Monoclinic Zn4TeSeCl4 from first principles

Zn4TeSeCl4 was derived from Ca2SCl2 (P-3m1; itself a constructed crystal) by replacing Ca by Zn, then replacing S by Se, then replacing 50% of the Se by Te in an ordered pattern.

Method
Our DFT code relaxed the cell in r2SCAN+D3(BJ), with our DFT code's soft PAW datasets, plane waves to 500 eV, Gaussian smearing of 0.1 eV. A copy was also relaxed with rVV10 (our DFT code) and the hybrid HSE06+D3(BJ) (our DFT code).

Computing times, on virtual CPUs of a shared AMD EPYC server
Method | k-points | One run
r2SCAN+D3(BJ) (our DFT code) | 11×11×11 | 2.3 min on 4 CPUs
rVV10 (our DFT code) | 11×11×11 | 3 min on 2 CPUs
MVS (VASP) | 11×11×11 | not given
r2SCAN+rVV10 (our DFT code) | 11×11×11 | 50 s on 4 CPUs
HISS (our DFT code) | 6×6×6 | 67 s on 8 CPUs
HSE06+D3(BJ) (our DFT code) | 10×10×10 | 1.7 min on 16 CPUs
One run is the wall time to compute the 10-atom cell from scratch, at fixed geometry with those k-points, plus any analysis of its bands, orbitals and charges, which differs between methods.

A machine-learned potential finds that this structure, once disturbed, distorts and gains at least 54 meV per atom. HSE06+D3(BJ) (our DFT code): In tests on layered crystals, this functional made a layer's own lattice about 1% too small, and put the layers about 3% too close. The density of states is a broadened average over interpolated bands, and can be 20% or more from the value at the Fermi level itself. The k-mesh alone changes the proportions of a cell here by 21.5%, so axial ratios and single lattice constants are uncertain by about that much.

Structure
The crystal is monoclinic (C2/m). Its primitive cell in fractional coordinates:
a, b, c = 3.602, 6.912, 9.48 Å; α, β, γ = 106.8°, 100.95°, 90°
Te 0 0 0
Se 0.5 0.5 0
Cl 0.834 0.1748 0.6681
Cl 0.3328 0.6353 0.6655
Cl 0.166 0.8252 0.3319
Cl 0.6672 0.3647 0.3345
Zn 0.5875 0.8629 0.175
Zn 0.0914 0.4056 0.1828
Zn 0.4125 0.1371 0.825
Zn 0.9086 0.5944 0.8172

Stability
At 0 K, r2SCAN+D3(BJ) finds it unstable, with imaginary vibration at the zone centre (down to 89i cm⁻¹).

Properties
Property | r2SCAN+D3(BJ) | rVV10 | HSE06+D3(BJ)
Formation energy (eV/atom) | −0.906 | −0.809 | −0.881
Volume per atom (Å³) | 22.15 | 23.27 | 20.92
Density of states within 0.4 eV of E_F (states/eV per atom) | 0.07 | 0.10 | n/a

It has no band gap in r2SCAN+D3(BJ), and the states at the Fermi level are mainly Te p and Zn s.